Relaxed structures: Pm-3n Mo3Ga(100) on Fm-3m TiN(100)

2 cells of Mo3Ga(100) on 5 of TiN(100), with [01-1] along [01-3]; the film is strained by −4.1% and −4.1% in the plane and +2.3% along its normal. The learned potential PET-MAD placed the film on the substrate, for up to three pairs of terminations. DFT then relaxed up to 6 Å on each side of the interface, with the rest of the substrate held and the rest of the film rigid, and the same atoms of each slab alone.

The interface (10 Ga, 30 Mo, 30 N and 30 Ti atoms), relaxed in r2SCAN+rVV10:
100
Lattice="2.9929 5.9858 0 -5.9858 2.9929 0 0 0 38.4" pbc="T T F"
N -5.984 2.993 7.157
N -2.991 2.993 7.157
N 0.001 2.993 7.157
N -2.991 5.985 7.157
N 0.001 5.985 7.157
Ti -1.496 1.494 7.34
Ti -4.489 4.487 7.34
Ti -1.496 4.487 7.34
Ti 1.497 4.487 7.34
Ti -1.496 7.48 7.34
N -1.497 1.495 9.321
Ti -2.995 2.991 9.341
Ti -0.002 2.991 9.341
N -4.49 4.488 9.321
N -1.497 4.488 9.321
N 1.496 4.488 9.321
Ti -2.995 5.984 9.341
Ti -0.002 5.984 9.341
Ti 2.991 5.984 9.341
N -1.497 7.481 9.321
Ti -1.499 1.496 11.421
Ti -4.492 4.489 11.421
Ti -1.499 4.489 11.421
Ti 1.494 4.489 11.421
Ti -1.499 7.482 11.421
N -2.993 2.992 11.45
N 0 2.992 11.45
N -2.993 5.984 11.45
N 0 5.985 11.45
N 2.992 5.984 11.45
N -1.498 1.495 13.547
Ti 0 2.996 13.548
N -4.492 4.489 13.523
N -1.497 4.493 13.521
Ti 0 5.986 13.548
N -1.499 7.481 13.549
Ti 0 0.002 13.552
Ti -2.992 2.991 13.553
N 1.495 4.491 13.556
Ti -2.998 5.983 13.55
Ti -4.489 4.483 15.616
Ti -1.503 4.482 15.618
Ti -1.49 1.504 15.686
N -2.992 2.986 15.676
N 0.003 2.994 15.655
Ti 1.491 4.507 15.7
N -2.998 5.993 15.675
N -0.001 5.994 15.687
Ti -1.491 7.477 15.703
N -2.993 8.974 15.689
N -1.477 1.515 17.741
Ti 0.024 3.031 17.706
N -4.483 4.478 17.706
N -1.507 4.492 17.682
Ti -3.01 5.892 17.743
Ti -5.948 3.039 17.783
Ti -2.999 3.059 17.752
N 1.49 4.497 17.82
Ti -0.043 5.953 17.792
N -1.511 7.475 17.76
Mo -1.261 1.929 19.764
Mo -1.65 7.194 19.773
Mo 1.571 4.429 19.896
Ga -1.267 4.64 20.696
Ga -5.746 3.228 21.047
Mo -3.926 5.278 21.078
Mo -3.171 2.896 21.183
Mo 0.592 6.363 21.322
Mo -0.532 2.485 22.289
Mo -2.093 6.92 22.32
Mo -2.423 4.368 23.549
Ga -2.813 1.754 23.618
Mo -4.687 3.607 23.59
Mo -0.211 5.111 23.616
Mo 2.053 5.867 23.63
Ga -4.321 6.243 23.579
Mo -0.56 2.483 24.844
Mo -2.066 6.968 24.852
Mo -3.183 2.848 26.124
Ga -5.803 3.227 26.125
Mo 1.307 4.344 26.124
Ga -1.314 4.724 26.125
Mo -3.933 5.102 26.125
Mo 0.556 6.599 26.125
Mo -0.565 2.479 27.385
Mo -2.062 6.968 27.385
Ga -2.81 1.731 28.565
Mo -4.699 3.595 28.634
Mo -2.42 4.355 28.635
Mo -0.209 5.091 28.634
Mo 2.07 5.852 28.635
Ga -4.306 6.221 28.565
Mo -0.566 2.48 29.991
Mo -2.062 6.97 29.991
Mo -3.176 2.83 30.948
Mo 1.314 4.326 30.948
Mo -3.938 5.122 30.943
Mo 0.552 6.618 30.943
Ga -5.802 3.228 31.311
Ga -1.312 4.724 31.311

The strained slab of Pm-3n Mo3Ga(100) alone (10 Ga and 30 Mo atoms), relaxed in r2SCAN+rVV10:
40
Lattice="2.9929 5.9858 0 -5.9858 2.9929 0 0 0 25.6" pbc="T T F"
Mo -0.555 2.549 7.129
Mo -2.049 7.036 7.131
Ga -5.791 3.293 8.098
Ga -1.301 4.788 8.11
Mo -3.17 2.909 8.261
Mo 1.322 4.406 8.263
Mo -3.919 5.166 8.315
Mo 0.568 6.662 8.314
Mo -0.55 2.54 9.499
Mo -2.048 7.03 9.501
Mo -4.674 3.66 10.75
Mo 2.076 5.91 10.749
Ga -2.797 1.796 10.782
Mo -2.414 4.413 10.753
Mo -0.184 5.157 10.754
Ga -4.294 6.285 10.783
Mo -0.551 2.539 12.05
Mo -2.047 7.028 12.05
Mo -3.168 2.907 13.301
Ga -5.788 3.287 13.303
Mo 1.321 4.404 13.301
Ga -1.299 4.784 13.303
Mo -3.919 5.162 13.302
Mo 0.57 6.659 13.302
Mo -0.551 2.539 14.563
Mo -2.047 7.028 14.563
Ga -2.795 1.791 15.742
Ga -4.292 6.28 15.742
Mo -4.684 3.655 15.812
Mo -2.405 4.415 15.813
Mo -0.195 5.151 15.812
Mo 2.084 5.912 15.813
Mo -0.551 2.54 17.169
Mo -2.048 7.029 17.169
Mo -3.161 2.89 18.125
Mo 1.328 4.386 18.125
Mo -3.923 5.181 18.12
Mo 0.566 6.678 18.12
Ga -5.787 3.287 18.488
Ga -1.298 4.784 18.488

The interface (10 Ga, 30 Mo, 30 N and 30 Ti atoms), relaxed in r2SCAN+rVV10:
100
Lattice="2.9929 5.9858 0 -5.9858 2.9929 0 0 0 38.4" pbc="T T F"
N -5.984 2.993 7.118
N -2.991 2.993 7.118
N 0.001 2.993 7.118
N -2.991 5.985 7.118
N 0.001 5.985 7.118
Ti -1.496 1.494 7.301
Ti -4.489 4.487 7.301
Ti -1.496 4.487 7.301
Ti 1.497 4.487 7.301
Ti -1.496 7.48 7.301
N -1.497 1.495 9.281
Ti -2.995 2.991 9.302
Ti -0.002 2.991 9.302
N -4.49 4.488 9.281
N -1.497 4.488 9.281
N 1.496 4.488 9.281
Ti -2.995 5.984 9.302
Ti -0.002 5.984 9.302
Ti 2.991 5.984 9.302
N -1.497 7.481 9.281
Ti -1.499 1.496 11.382
N -2.993 2.992 11.411
N 0 2.992 11.411
Ti -4.492 4.489 11.382
Ti -1.499 4.489 11.382
Ti 1.494 4.489 11.382
N -2.993 5.984 11.411
N 0 5.985 11.411
N 2.992 5.984 11.411
Ti -1.499 7.482 11.382
N -1.497 1.495 13.517
Ti -2.995 2.991 13.518
Ti -0.001 2.988 13.51
N -4.493 4.484 13.483
N -1.498 4.489 13.486
N 1.497 4.493 13.483
Ti -2.995 5.988 13.51
Ti 0 5.986 13.517
Ti 2.991 5.985 13.508
N -1.498 7.482 13.517
N -2.995 2.984 15.641
N -0.005 2.987 15.636
Ti -4.497 4.498 15.587
Ti -1.498 4.489 15.586
Ti 1.501 4.479 15.587
N -2.991 5.989 15.636
N -0.001 5.993 15.641
Ti -1.498 1.494 15.666
N 2.991 5.985 15.656
Ti -1.498 7.483 15.666
Ti 0.033 2.998 17.717
Ti -3.029 3.08 17.699
N -4.497 4.479 17.671
N -1.498 4.488 17.66
N 1.501 4.497 17.67
Ti 0.034 5.896 17.698
Ti -3.03 5.979 17.719
N -1.527 1.513 17.772
Ti 2.992 5.985 17.774
N -1.468 7.464 17.773
Mo -1.806 1.726 19.888
Mo -1.185 7.248 19.887
Ga -1.495 4.487 19.96
Ga -2.992 8.976 20.422
Mo 0.404 2.648 20.465
Mo -3.392 6.325 20.469
Mo -3.659 3.744 21.323
Mo 0.669 5.228 21.323
Ga 0.002 7.479 22.576
Mo -1.144 3.371 22.708
Mo -1.845 5.601 22.709
Mo -0.384 1.119 22.784
Ga -4.488 5.983 22.843
Mo -2.605 7.853 22.784
Mo -3.73 3.7 23.946
Mo 0.742 5.273 23.946
Mo 0.38 2.617 25.25
Mo -1.116 7.106 25.25
Mo -1.874 1.865 25.252
Ga -1.494 4.486 25.251
Mo -3.371 6.355 25.252
Ga -2.99 8.976 25.251
Mo -3.739 3.738 26.49
Mo 0.751 5.235 26.49
Ga -2.988 1.494 27.734
Ga -4.484 5.984 27.734
Mo -0.368 1.111 27.764
Mo -1.121 3.372 27.765
Mo -1.865 5.601 27.764
Mo -2.618 7.861 27.765
Mo -3.737 3.738 29.042
Mo 0.752 5.235 29.042
Mo -1.884 1.864 30.214
Mo 0.39 2.622 30.21
Mo -3.381 6.353 30.214
Mo -1.106 7.111 30.21
Ga -5.983 2.991 30.385
Ga -1.494 4.488 30.385
Mo -3.733 3.73 31.396
Mo 0.756 5.227 31.396

The strained slab of Pm-3n Mo3Ga(100) alone (10 Ga and 30 Mo atoms), relaxed in r2SCAN+rVV10:
40
Lattice="2.9929 5.9858 0 -5.9858 2.9929 0 0 0 25.6" pbc="T T F"
Ga -1.492 4.483 7.112
Ga -2.989 8.972 7.112
Mo -1.869 1.83 7.429
Mo 0.38 2.647 7.429
Mo -3.365 6.319 7.428
Mo -1.117 7.136 7.43
Mo -3.737 3.735 8.389
Mo 0.752 5.232 8.388
Mo -0.363 1.099 9.784
Mo -1.126 3.378 9.784
Mo -1.86 5.588 9.784
Ga -4.486 5.98 9.842
Ga 0.004 7.476 9.842
Mo -2.622 7.867 9.784
Mo -3.737 3.735 11.031
Mo 0.752 5.232 11.031
Mo -1.872 1.862 12.323
Mo 0.382 2.614 12.321
Ga -1.492 4.483 12.322
Mo -3.369 6.352 12.323
Mo -1.114 7.104 12.321
Ga -2.988 8.973 12.322
Mo -3.737 3.735 13.562
Mo 0.752 5.232 13.562
Mo -0.366 1.108 14.835
Mo -1.119 3.369 14.836
Mo -1.863 5.598 14.835
Ga -4.483 5.981 14.805
Ga 0.007 7.477 14.805
Mo -2.616 7.858 14.836
Mo -3.735 3.735 16.113
Mo 0.754 5.232 16.113
Mo -1.883 1.861 17.285
Mo 0.392 2.619 17.281
Mo -3.379 6.35 17.285
Mo -1.104 7.108 17.281
Ga -1.492 4.485 17.457
Ga -2.988 8.974 17.457
Mo -3.731 3.727 18.467
Mo 0.758 5.224 18.467
